Relaxed crystal structures

KMgSb (P4/nmm), relaxed in HSEsol:
{"group": "P4/nmm", "origin": 2, "cell": {"a": 4.782, "c": 8.172}, "sites": [["K", "2c", 0.25, 0.25, 0.3516], ["Mg", "2a", 0.75, 0.25, 0], ["Sb", "2c", 0.25, 0.25, 0.7998]]}

LiBeSb (P63mc), relaxed in HSEsol:
{"group": "P6_3mc", "cell": {"a": 4.126, "c": 6.672}, "sites": [["Li", "2a", 0, 0, 0.23], ["Be", "2b", "1/3", "2/3", 0.3786], ["Sb", "2b", "1/3", "2/3", -0.0056]]}

NaBeSb (P-6m2), relaxed in HSEsol:
{"group": "P-6m2", "cell": {"a": 4.107, "c": 4.78}, "sites": [["Na", "1a", 0, 0, 0], ["Be", "1d", "1/3", "2/3", 0.5], ["Sb", "1f", "2/3", "1/3", 0.5]]}

NaBeAs (P-6m2), relaxed in HSEsol:
{"group": "P-6m2", "cell": {"a": 3.78, "c": 4.547}, "sites": [["Na", "1a", 0, 0, 0], ["Be", "1d", "1/3", "2/3", 0.5], ["As", "1f", "2/3", "1/3", 0.5]]}

NaBeSb (P4/nmm), relaxed in HSEsol:
{"group": "P4/nmm", "origin": 2, "cell": {"a": 4.161, "c": 7.223}, "sites": [["Na", "2c", 0.25, 0.25, 0.3487], ["Be", "2a", 0.75, 0.25, 0], ["Sb", "2c", 0.25, 0.25, 0.7987]]}
